Relaxed structures: P42/nmc HfO2(001) on P63/mmc BN(0001)

5 cells of HfO2(001) on 12 of BN(0001), with [110] along [11-20]; the film is strained by +3.2% and −0.7% in the plane and −0.2% along its normal. The learned potential PET-MAD placed the film on the substrate, for up to three pairs of terminations. DFT then relaxed up to 6 Å on each side of the interface, with the rest of the substrate held and the rest of the film rigid, and the same atoms of each slab alone.

The strained slab of P42/nmc HfO2(001) alone (35 Hf and 70 O atoms), relaxed in r2SCAN+rVV10:
105
Lattice="5.0046 0 0 -2.5023 13.0023 0 0 0 30.72" pbc="T T F"
O 0.199 0.432 6.621
O 2.7 3.034 6.621
O 0.198 5.634 6.622
O 2.701 8.235 6.621
O 0.198 10.836 6.621
Hf 1.497 1.758 7.51
Hf 3.999 4.359 7.512
Hf 1.497 6.959 7.511
Hf -1.006 9.56 7.511
Hf 1.497 12.16 7.511
O 2.572 0.279 8.382
O 0.068 2.877 8.383
O 2.57 5.478 8.384
O 0.07 8.08 8.382
O 2.57 10.678 8.384
O 4.891 0.021 9.315
O 2.388 2.623 9.314
O -0.115 5.222 9.315
O 2.389 7.823 9.315
O -0.114 10.424 9.314
Hf 3.419 1.115 10.237
Hf 0.916 3.715 10.237
Hf 3.419 6.315 10.239
Hf 0.917 8.916 10.236
Hf -1.586 11.516 10.239
O -0.25 2.367 11.19
O 2.251 4.966 11.19
O -0.248 7.568 11.189
O 2.252 10.167 11.19
O -0.248 12.768 11.189
O 2.239 2.361 11.841
O -0.265 4.963 11.841
O 2.242 7.559 11.842
O -0.264 10.163 11.841
O 2.241 12.761 11.842
Hf 0.886 1.165 12.824
Hf 3.388 3.766 12.824
Hf 0.886 6.366 12.824
Hf -1.617 8.967 12.824
Hf 0.886 11.567 12.824
O -0.362 2.469 13.845
O 2.141 5.069 13.845
O -0.362 7.67 13.845
O 2.141 10.27 13.845
O -0.362 12.871 13.845
O 2.141 2.469 14.374
O -0.362 5.07 14.374
O 2.14 7.67 14.374
O -0.362 10.271 14.374
O 2.14 12.871 14.374
Hf 3.388 1.166 15.395
Hf 0.885 3.766 15.395
Hf 3.388 6.367 15.395
Hf 0.885 8.967 15.395
Hf -1.617 11.568 15.395
O -0.362 2.463 16.415
O 2.14 5.064 16.415
O -0.362 7.664 16.415
O 2.14 10.265 16.415
O -0.362 12.865 16.415
O 2.139 2.465 16.943
O -0.363 5.065 16.943
O 2.139 7.665 16.943
O -0.363 10.266 16.943
O 2.139 12.866 16.943
Hf 0.886 1.165 17.964
Hf 3.388 3.766 17.964
Hf 0.886 6.366 17.964
Hf -1.617 8.967 17.964
Hf 0.886 11.567 17.964
O -0.35 2.48 18.957
O 2.152 5.081 18.957
O -0.35 7.681 18.957
O 2.152 10.282 18.957
O -0.35 12.882 18.957
O 2.15 2.474 19.587
O -0.352 5.074 19.587
O 2.15 7.675 19.587
O -0.353 10.275 19.587
O 2.15 12.876 19.587
Hf 3.379 1.155 20.566
Hf 0.876 3.755 20.566
Hf 3.379 6.355 20.566
Hf 0.876 8.956 20.566
Hf -1.626 11.556 20.566
O -0.354 2.44 21.517
O 2.148 5.04 21.517
O -0.354 7.641 21.517
O 2.148 10.241 21.517
O -0.354 12.842 21.517
O 2.151 2.433 22.285
O -0.352 5.034 22.285
O 2.151 7.634 22.285
O -0.352 10.235 22.285
O 2.15 12.835 22.285
Hf 0.894 1.137 23.193
Hf 3.396 3.738 23.193
Hf 0.894 6.338 23.193
Hf -1.609 8.939 23.193
Hf 0.894 11.539 23.193
O -0.355 2.438 24.115
O 2.147 5.038 24.115
O -0.355 7.639 24.115
O 2.147 10.239 24.115
O -0.355 12.84 24.115
